Relaxed structures from a DFT study of a vacancy of O next to interstitial H in Al2O3 (R-3c)

They can include metastable forms and reference structures, such as a clean host or a free molecule. Learned potentials proposed many of the starting structures, and made any amorphous part.

A periodic cell (Al76HO113, charge -3), relaxed in DD-r2SCAN (32.2% exact exchange):
190
Lattice="4.7188 10.8976 -4.2966 7.0782 -9.5354 -4.2966 -11.797 -1.3622 -4.2966" pbc="T T T"
O 1.579 0.071 -11.93
O -0.734 -1.477 -11.815
O -0.913 1.358 -11.81
Al 0.068 0.008 -10.983
Al -0.044 -2.749 -10.502
Al -2.353 1.354 -10.503
H 2.548 -0.7 -10.126
Al 2.662 0.907 -9.759
O -1.656 -5.344 -9.661
O -3.833 -4.092 -9.669
O 0.895 -4.11 -9.672
O -1.686 -2.865 -9.666
O -4.01 -1.259 -9.671
O 5.461 -1.269 -9.655
O -3.981 1.259 -9.655
O -1.623 2.83 -9.666
O -3.79 4.089 -9.667
O 0.925 4.053 -9.665
O -1.619 5.334 -9.664
O 3.074 -2.903 -9.64
O 0.533 -1.344 -9.586
O -1.507 -0.007 -9.648
O 0.709 1.178 -9.647
O 5.653 1.372 -9.599
O 3.137 2.838 -9.62
Al -4.726 -5.458 -8.831
Al -0.016 -5.45 -8.826
Al -2.398 -1.388 -8.829
Al 2.231 -1.421 -8.76
Al 7.067 -1.346 -8.829
Al -4.702 2.73 -8.829
Al 0.025 2.68 -8.844
Al 4.805 2.749 -8.795
Al -2.357 6.811 -8.823
Al 4.682 0.059 -8.467
Al -4.702 -8.178 -8.373
Al 2.363 -4.12 -8.357
Al -4.731 0.001 -8.356
Al 2.395 4.064 -8.355
Al -4.706 8.186 -8.351
Al -2.384 -4.111 -8.343
Al -0.1 -0.052 -8.348
Al 9.44 0.003 -8.349
Al -2.334 4.08 -8.349
O -3.105 -8.221 -7.628
O -5.444 -6.7 -7.525
O -0.71 -6.702 -7.52
O -3.275 -5.468 -7.507
O 1.445 -5.458 -7.518
O -5.45 -4.205 -7.52
O -0.74 -4.208 -7.514
O 4 -4.207 -7.516
O 1.609 -2.696 -7.486
O -3.124 -2.639 -7.517
O 6.348 -2.622 -7.515
O -5.638 -1.377 -7.53
O -1 -1.412 -7.491
O 3.754 -1.378 -7.535
O 8.519 -1.364 -7.519
O -3.11 -0.118 -7.502
O 6.351 -0.115 -7.52
O -5.443 1.493 -7.53
O -0.746 1.463 -7.521
O 8.709 1.477 -7.524
O -3.266 2.725 -7.519
O 1.468 2.68 -7.524
O 6.25 2.812 -7.477
O -5.428 3.989 -7.517
O -0.701 3.959 -7.521
O 4.023 4.021 -7.499
O 8.745 3.991 -7.516
O -3.074 5.544 -7.517
O 1.642 5.544 -7.516
O -7.813 5.56 -7.511
O -5.637 6.808 -7.513
O -0.901 6.802 -7.522
O -3.058 8.04 -7.545
O 4.222 1.572 -7.406
O 1.351 -0.293 -7.308
Al 2.48 1.122 -7.226
Al -2.351 -6.946 -6.681
Al -7.061 -6.806 -6.676
Al 2.37 -6.807 -6.683
Al -4.745 -2.736 -6.677
Al -0.03 -2.747 -6.659
Al 4.697 -2.709 -6.702
Al 9.414 -2.731 -6.674
Al -7.105 1.355 -6.715
Al -2.359 1.359 -6.675
Al 7.058 1.378 -6.696
Al -0.003 5.434 -6.682
Al -4.713 5.456 -6.672
Al 4.732 5.465 -6.669
Al -2.415 9.663 -6.722
Al 2.42 -9.514 -6.217
Al -4.688 -5.474 -6.21
Al -0.015 -5.47 -6.204
Al 4.732 -5.444 -6.214
Al -2.38 -1.378 -6.2
Al 2.31 -1.383 -6.154
Al 7.057 -1.356 -6.219
Al -7.094 -1.346 -6.219
Al -9.445 2.71 -6.212
Al -4.722 2.719 -6.214
Al 0.058 2.678 -6.201
Al 2.357 6.809 -6.2
Al 7.091 6.82 -6.204
Al -2.375 6.851 -6.198
Al 4.706 2.761 -6.141
O -6.301 0.128 -5.457
O 3.146 -8.024 -5.392
O 0.952 -6.783 -5.366
O 5.638 -6.799 -5.37
O -1.637 -5.568 -5.361
O 3.099 -5.538 -5.369
O 7.778 -5.53 -5.414
O -8.706 -3.987 -5.373
O -4.003 -3.99 -5.363
O 0.705 -4.004 -5.354
O 5.434 -3.97 -5.373
O -6.166 -2.723 -5.378
O -1.473 -2.748 -5.358
O 3.26 -2.733 -5.362
O -8.717 -1.484 -5.399
O -4 -1.484 -5.362
O 5.425 -1.472 -5.382
O -1.647 0.094 -5.365
O 3.087 0.111 -5.442
O -8.511 1.379 -5.424
O -3.796 1.36 -5.377
O -6.348 2.634 -5.381
O -1.63 2.609 -5.376
O -3.993 4.168 -5.366
O 0.726 4.203 -5.379
O -1.448 5.45 -5.378
O 3.28 5.472 -5.359
O 0.724 6.703 -5.367
O 5.451 6.712 -5.362
O 3.089 8.276 -5.366
O 0.946 9.53 -5.375
O 0.689 -1.539 -5.301
O 0.849 1.366 -5.299
O 5.661 1.382 -5.338
O 3.119 2.682 -5.306
O 5.459 4.231 -5.349
Al 4.699 0.013 -4.556
Al 4.749 -8.168 -4.529
Al -2.37 -4.111 -4.528
Al 2.349 -4.086 -4.526
Al -4.724 0 -4.542
Al -0.002 -0.005 -4.522
Al -2.348 4.08 -4.546
Al 2.366 4.097 -4.529
Al 4.727 8.189 -4.528
Al -9.423 0.018 -4.409
Al 2.341 1.39 -4.201
Al 2.405 -6.786 -4.058
Al 4.717 -2.724 -4.067
Al -7.047 1.394 -4.119
Al -2.351 1.364 -4.061
Al -0.003 5.452 -4.067
Al -4.727 -2.719 -4.045
Al -0.008 -2.732 -4.036
Al 4.727 5.462 -4.049
O -7.873 0.03 -3.443
O 3.985 1.242 -3.262
O -5.401 1.277 -3.26
O 1.654 -5.322 -3.213
O -0.915 -4.083 -3.206
O 3.816 -4.085 -3.218
O -3.084 -2.843 -3.215
O 1.642 -2.841 -3.215
O -0.733 -1.259 -3.211
O 3.99 -1.258 -3.242
O -5.427 -1.236 -3.224
O -3.253 -0.004 -3.224
O 1.448 -0.002 -3.246
O -0.745 1.246 -3.2
O -3.073 2.841 -3.229
O 1.636 2.853 -3.235
O -0.912 4.084 -3.235
O 3.816 4.125 -3.21
O 1.632 5.352 -3.232
Al -2.346 -1.369 -2.374
Al 2.359 -1.341 -2.386
Al 0.018 2.717 -2.395
Al 0.023 0.012 -1.905
O 0.909 -1.388 -1.11
O -1.622 -0.113 -1.065
O 0.724 1.487 -1.099

A periodic cell (Al76HO113, charge -1), relaxed in r2SCAN:
190
Lattice="4.7594 10.9914 -4.332 7.1392 -9.6175 -4.332 -11.8986 -1.3739 -4.332" pbc="T T T"
O -0.74 -1.488 -11.915
O 1.634 0.118 -11.94
O -0.92 1.372 -11.903
Al 0.02 -0.006 -11.056
Al -0.051 -2.783 -10.585
Al -2.385 1.377 -10.587
Al 2.606 1.068 -10.284
H 2.458 -0.704 -10.194
O -3.865 -4.128 -9.752
O -4.043 -1.264 -9.751
O 5.503 -1.265 -9.757
O -1.667 -5.394 -9.744
O 0.904 -4.149 -9.748
O -1.702 -2.886 -9.747
O 3.108 -2.949 -9.722
O 0.517 -1.359 -9.656
O -1.494 0.019 -9.734
O 0.777 1.199 -9.72
O -4.035 1.266 -9.745
O 5.654 1.345 -9.724
O -1.637 2.856 -9.746
O 3.119 2.859 -9.736
O -3.831 4.123 -9.747
O 0.921 4.105 -9.747
O -1.645 5.385 -9.745
Al -4.77 -5.501 -8.907
Al -0.017 -5.508 -8.902
Al 2.256 -1.499 -8.903
Al -2.395 -1.381 -8.907
Al 7.134 -1.36 -8.904
Al 0.026 2.717 -8.921
Al 4.783 2.747 -8.913
Al -4.757 2.751 -8.906
Al -2.376 6.873 -8.894
Al 4.719 0.047 -8.496
Al -4.751 -8.243 -8.423
Al 2.379 -4.17 -8.422
Al -2.4 -4.135 -8.416
Al -4.767 0.002 -8.426
Al -0.035 -0.026 -8.415
Al 9.519 0.002 -8.422
Al -2.367 4.119 -8.422
Al 2.394 4.115 -8.432
Al -4.749 8.259 -8.388
O -3.13 -8.314 -7.65
O -0.884 -9.612 -7.616
O -5.497 -6.753 -7.587
O -0.725 -6.764 -7.578
O -3.308 -5.505 -7.574
O 1.452 -5.507 -7.575
O -5.496 -4.231 -7.582
O -0.742 -4.24 -7.579
O 4.028 -4.243 -7.578
O 1.63 -2.68 -7.568
O -3.126 -2.644 -7.579
O 6.399 -2.637 -7.586
O -5.687 -1.376 -7.583
O 3.802 -1.374 -7.633
O 8.586 -1.374 -7.584
O -3.123 -0.114 -7.577
O 1.64 -0.129 -7.594
O 6.393 -0.11 -7.589
O -5.492 1.488 -7.581
O -0.73 1.478 -7.581
O 8.784 1.488 -7.586
O -3.299 2.745 -7.585
O 1.464 2.738 -7.583
O 6.231 2.774 -7.563
O -5.488 4.009 -7.582
O -0.722 4.005 -7.58
O 4.038 4.024 -7.574
O 8.796 4.019 -7.574
O -7.884 5.6 -7.576
O -3.108 5.604 -7.581
O 1.652 5.601 -7.58
O -5.689 6.87 -7.564
O -0.918 6.868 -7.584
O -0.958 -1.382 -7.546
O 4.052 1.514 -7.546
O -3.097 8.149 -7.548
Al 4.743 -2.735 -6.762
Al 7.128 1.374 -6.751
Al -2.39 -6.95 -6.749
Al -7.134 -6.863 -6.738
Al 2.386 -6.866 -6.737
Al -4.77 -2.75 -6.738
Al -0.021 -2.762 -6.728
Al 9.491 -2.757 -6.736
Al -7.149 1.373 -6.736
Al -2.381 1.369 -6.743
Al 2.387 1.367 -6.741
Al -4.763 5.488 -6.734
Al -0.002 5.495 -6.742
Al 4.764 5.5 -6.736
Al -2.314 9.688 -6.703
Al 2.456 -9.59 -6.261
Al -4.747 -5.505 -6.259
Al -0.014 -5.508 -6.252
Al 4.763 -5.491 -6.257
Al -2.387 -1.378 -6.252
Al 2.376 -1.371 -6.267
Al 7.121 -1.37 -6.264
Al -4.763 2.735 -6.258
Al 0.003 2.747 -6.265
Al 4.76 2.759 -6.252
Al 2.38 6.867 -6.253
Al 7.144 6.876 -6.251
Al -7.15 -1.369 -6.245
Al -9.525 2.736 -6.25
Al -2.395 6.884 -6.25
O 3.152 -8.1 -5.421
O 0.936 -6.858 -5.411
O 5.684 -6.863 -5.414
O -1.654 -5.611 -5.41
O 3.112 -5.593 -5.413
O 7.851 -5.591 -5.443
O -8.786 -4.009 -5.401
O -4.032 -4.014 -5.412
O 0.721 -4.016 -5.408
O 5.479 -4.003 -5.418
O -1.464 -2.754 -5.405
O -6.219 -2.745 -5.41
O 3.293 -2.742 -5.425
O -8.792 -1.481 -5.406
O -4.029 -1.488 -5.413
O 0.727 -1.489 -5.419
O 5.47 -1.479 -5.426
O -6.395 0.113 -5.429
O -1.65 0.11 -5.413
O 3.106 0.11 -5.423
O -8.591 1.373 -5.426
O -3.83 1.367 -5.421
O 0.922 1.369 -5.42
O 5.68 1.38 -5.407
O -6.412 2.636 -5.418
O -1.646 2.634 -5.42
O 3.106 2.641 -5.408
O -4.032 4.196 -5.411
O 0.729 4.232 -5.419
O 5.489 4.241 -5.407
O -1.46 5.496 -5.419
O 3.301 5.498 -5.411
O 0.728 6.761 -5.415
O 5.492 6.762 -5.407
O 3.118 8.349 -5.416
O 0.95 9.614 -5.418
Al 4.78 -8.238 -4.565
Al -2.381 -4.133 -4.571
Al 2.377 -4.116 -4.572
Al -4.755 0 -4.575
Al 0.002 -0.002 -4.572
Al 4.755 0.004 -4.572
Al -2.376 4.117 -4.578
Al 2.376 4.124 -4.571
Al 4.766 8.253 -4.566
Al -9.527 0.023 -4.488
Al 2.391 -6.862 -4.087
Al 0.002 -2.751 -4.085
Al -4.755 -2.748 -4.087
Al 4.756 -2.744 -4.097
Al -7.128 1.374 -4.095
Al -2.37 1.377 -4.094
Al 2.377 1.377 -4.089
Al -0.006 5.499 -4.096
Al 4.757 5.496 -4.087
O -5.452 -1.252 -3.251
O -0.722 -1.264 -3.25
O 1.46 -0.001 -3.253
O -5.459 1.276 -3.269
O -0.724 1.265 -3.254
O 4.027 1.262 -3.253
O -3.102 2.86 -3.251
O 1.648 2.861 -3.255
O -0.923 4.121 -3.257
O 1.644 5.384 -3.257
O 1.656 -5.376 -3.243
O -0.919 -4.121 -3.242
O 3.838 -4.114 -3.248
O -3.103 -2.863 -3.248
O 1.654 -2.854 -3.245
O 4.026 -1.262 -3.248
O -3.274 0.001 -3.248
O 3.835 4.124 -3.25
Al -2.361 -1.383 -2.404
Al 2.382 -1.365 -2.387
Al 0.002 2.749 -2.403
Al 0.013 0.009 -1.916
O 0.923 -1.377 -1.085
O -1.64 -0.109 -1.082
O 0.727 1.492 -1.094

A periodic cell (Al76HO113, charge -3), relaxed in r2SCAN:
190
Lattice="4.7594 10.9914 -4.332 7.1392 -9.6175 -4.332 -11.8986 -1.3739 -4.332" pbc="T T T"
O 1.595 0.071 -12.028
O -0.739 -1.49 -11.913
O -0.92 1.37 -11.907
Al 0.07 0.008 -11.077
Al -0.045 -2.772 -10.587
Al -2.373 1.365 -10.587
H 2.58 -0.707 -10.209
O 0.903 -4.145 -9.752
Al 2.692 0.91 -9.841
O -1.67 -5.39 -9.74
O -3.866 -4.127 -9.749
O -1.701 -2.89 -9.746
O 3.101 -2.929 -9.72
O 0.54 -1.354 -9.668
O -4.045 -1.269 -9.75
O 5.508 -1.282 -9.732
O -1.52 -0.007 -9.726
O 0.717 1.187 -9.727
O -4.015 1.269 -9.734
O 5.699 1.385 -9.677
O -1.637 2.854 -9.746
O 3.166 2.864 -9.7
O -3.823 4.123 -9.747
O 0.934 4.087 -9.746
O -1.633 5.379 -9.744
Al -4.767 -5.505 -8.906
Al -0.017 -5.496 -8.901
Al -2.419 -1.4 -8.903
Al 7.128 -1.358 -8.903
Al 0.026 2.703 -8.919
Al -4.743 2.753 -8.904
Al 4.847 2.774 -8.868
Al -2.377 6.869 -8.898
Al 2.252 -1.437 -8.836
Al 4.725 0.059 -8.538
Al -4.743 -8.247 -8.44
Al 2.383 -4.156 -8.424
Al -2.404 -4.147 -8.41
Al -0.1 -0.053 -8.416
Al -4.772 0.001 -8.422
Al 9.521 0.003 -8.415
Al -2.354 4.114 -8.416
Al 2.417 4.101 -8.423
Al -4.747 8.254 -8.419
O -3.132 -8.293 -7.692
O -5.491 -6.758 -7.587
O -0.716 -6.759 -7.582
O -3.303 -5.515 -7.568
O 1.458 -5.505 -7.58
O -5.497 -4.241 -7.582
O -0.747 -4.244 -7.576
O 4.034 -4.243 -7.578
O -3.15 -2.662 -7.578
O 6.403 -2.645 -7.576
O -5.686 -1.389 -7.592
O -1.007 -1.424 -7.552
O 3.786 -1.389 -7.597
O 8.592 -1.376 -7.581
O -3.137 -0.119 -7.564
O 6.407 -0.116 -7.582
O -5.49 1.506 -7.591
O -0.752 1.475 -7.582
O 8.785 1.49 -7.585
O -3.295 2.748 -7.581
O 1.48 2.706 -7.585
O -5.475 4.023 -7.579
O -0.707 3.993 -7.584
O 8.82 4.026 -7.577
O 4.058 4.055 -7.56
O -7.88 5.608 -7.572
O -3.1 5.591 -7.579
O 1.657 5.593 -7.578
O -5.685 6.866 -7.575
O -0.909 6.86 -7.583
O -3.085 8.107 -7.607
O 1.623 -2.718 -7.55
O 4.257 1.587 -7.466
O 6.304 2.836 -7.539
O 1.366 -0.292 -7.37
Al 2.502 1.134 -7.302
Al 4.737 -2.732 -6.759
Al -7.167 1.367 -6.772
Al 7.119 1.391 -6.753
Al -2.44 9.746 -6.781
Al -2.372 -7.008 -6.739
Al -7.122 -6.865 -6.733
Al 2.391 -6.866 -6.74
Al -4.786 -2.76 -6.733
Al -0.03 -2.771 -6.716
Al 9.495 -2.754 -6.73
Al -2.379 1.371 -6.732
Al -4.753 5.502 -6.73
Al -0.002 5.48 -6.739
Al 4.772 5.512 -6.726
Al 2.44 -9.596 -6.265
Al -4.728 -5.521 -6.26
Al -0.016 -5.517 -6.253
Al 4.772 -5.491 -6.264
Al -7.156 -1.358 -6.268
Al 7.118 -1.367 -6.268
Al -9.526 2.734 -6.261
Al -4.762 2.742 -6.262
Al 7.152 6.878 -6.253
Al -2.4 -1.39 -6.248
Al 2.332 -1.391 -6.203
Al 0.059 2.7 -6.249
Al 4.743 2.784 -6.187
Al -2.394 6.909 -6.248
Al 2.377 6.868 -6.248
O 7.845 -5.577 -5.459
O -6.356 0.129 -5.502
O 3.114 0.112 -5.481
O -8.584 1.391 -5.469
O 3.173 -8.093 -5.436
O 5.687 -6.857 -5.414
O 0.96 -6.841 -5.411
O -1.651 -5.615 -5.404
O 3.125 -5.586 -5.412
O -8.782 -4.022 -5.417
O -4.038 -4.024 -5.408
O 0.711 -4.038 -5.398
O 5.48 -4.004 -5.417
O -1.485 -2.771 -5.402
O 3.288 -2.756 -5.407
O -6.219 -2.747 -5.422
O -8.792 -1.498 -5.442
O -4.035 -1.497 -5.405
O 5.471 -1.484 -5.426
O -1.661 0.095 -5.408
O -3.829 1.372 -5.421
O 5.71 1.393 -5.381
O -1.644 2.631 -5.42
O -6.403 2.656 -5.424
O -4.028 4.203 -5.41
O 0.733 4.239 -5.423
O 5.506 4.267 -5.393
O -1.461 5.496 -5.422
O 3.308 5.519 -5.403
O 0.73 6.761 -5.411
O 5.497 6.769 -5.406
O 3.115 8.348 -5.41
O 0.953 9.612 -5.419
O 0.695 -1.551 -5.345
O 0.855 1.378 -5.339
O 3.146 2.706 -5.347
Al 4.789 -8.238 -4.569
Al -2.39 -4.145 -4.568
Al 2.369 -4.121 -4.565
Al -4.765 0 -4.581
Al -0.003 -0.004 -4.56
Al 4.739 0.012 -4.594
Al -2.369 4.115 -4.585
Al 2.386 4.134 -4.567
Al 4.767 8.26 -4.567
Al -9.505 0.018 -4.445
Al -7.107 1.408 -4.151
Al 2.361 1.402 -4.236
Al 2.426 -6.844 -4.089
Al -0.008 -2.754 -4.067
Al -4.769 -2.742 -4.075
Al 4.757 -2.748 -4.098
Al -2.372 1.375 -4.092
Al -0.003 5.498 -4.099
Al 4.767 5.509 -4.08
O -7.944 0.032 -3.472
O 4.024 -1.27 -3.267
O -5.476 -1.246 -3.25
O 1.459 -0.002 -3.271
O -5.449 1.288 -3.286
O 4.02 1.253 -3.288
O -3.1 2.865 -3.255
O 1.65 2.878 -3.261
O -0.921 4.119 -3.262
O 1.646 5.398 -3.258
O 1.668 -5.368 -3.239
O -0.923 -4.118 -3.232
O 3.848 -4.121 -3.245
O -3.111 -2.867 -3.241
O 1.656 -2.866 -3.242
O -0.74 -1.269 -3.238
O -3.282 -0.004 -3.25
O -0.753 1.256 -3.224
O 3.849 4.161 -3.235
Al -2.367 -1.381 -2.396
Al 2.379 -1.352 -2.408
Al 0.019 2.74 -2.416
Al 0.022 0.012 -1.918
O 0.916 -1.4 -1.119
O -1.636 -0.114 -1.073
O 0.729 1.5 -1.107
